Computed properties of PtNiSb4 (P2/m)

The starting structure is a guess, made by putting other elements into another crystal's structure, and relaxing or resizing it with learned potentials.

How was it computed?
We optimised the atoms and lattice with plane-wave r2SCAN in our DFT code, keeping the symmetry. For comparison we relaxed it with PBEsol (our DFT code) and the machine-learned potential MACE-MPA-0.

Computing times, on virtual CPUs of a shared AMD EPYC server
Method | k-points | One run
r2SCAN (our DFT code) | 8×10×6 | 71 s on 1 CPU
r2SCAN (VASP) | 8×10×6 | not given
PBEsol (our DFT code) | 8×10×6 | 68 s on 1 CPU
r2SCAN+rVV10 (our DFT code) | 8×10×6 | 74 s on 1 CPU
r2SCAN-L (VASP) | 8×10×6 | not given
HSE06 (our DFT code) | 8×10×6 | 67 s on 8 CPUs
MACE-MPA-0 | n/a | under 1 s on 1 CPU
PBEsol+DMFT (w2dynamics) | 10×6×6 | not given
One run is the wall time to compute the 6-atom cell from scratch, at fixed geometry with those k-points, plus any analysis of its bands, orbitals and charges, which differs between methods. DMFT's k-points and times are for primitive cells, which can have fewer atoms, and one run covers its bands and all the iterations of its loop.

The properties listed below are for a state with no moment on Ni. The density of states is a broadened average over interpolated bands, and can be 20% or more from the value at the Fermi level itself.

Where are the atoms?
{"space_group": "P2/m (No. 10)", "abc_angstrom": [5.307, 3.973, 6.41], "angles": [90, 90.57, 90], "sites": [["Ni", "1a", 0, 0, 0], ["Sb", "2m", 0.2056, 0, 0.3571], ["Sb", "2n", 0.7247, 0.5, 0.1278], ["Pt", "1h", 0.5, 0.5, 0.5]]}

What is known of its stability?
At 0 K, PBEsol finds no imaginary vibration at the zone centre.

What does the calculation predict?
Property | r2SCAN | PBEsol | MACE-MPA-0
Formation energy (eV/atom) | −0.348 | −0.345 | −0.345
Volume per atom (Å³) | 22.53 | 22.07 | 22.96
Bulk modulus (GPa) | n/a | 107 | 95
Density of states at E_F (states/eV per atom) | 0.33 | 0.36 | n/a
Shear modulus (GPa) | n/a | 47 | 44
Debye temperature from elasticity (K) | n/a | 267 | 261
Highest phonon at Γ (cm⁻¹) | n/a | 250 | 233

It has no band gap in r2SCAN, and the states at the Fermi level are mainly Sb p and Ni d. It has none in HSE06 either. Dynamical mean-field theory (PBEsol+DMFT in w2dynamics; U = 8.5 eV and J = 0.93 eV on Ni d; a static U of 2 eV on Sb p) describes the paramagnet at 600 K. Such results depend on U and J, and some true Mott insulators stay metals. The paramagnet is a Fermi liquid. It has a mass enhancement of 1.1 and no large unscreened d moment.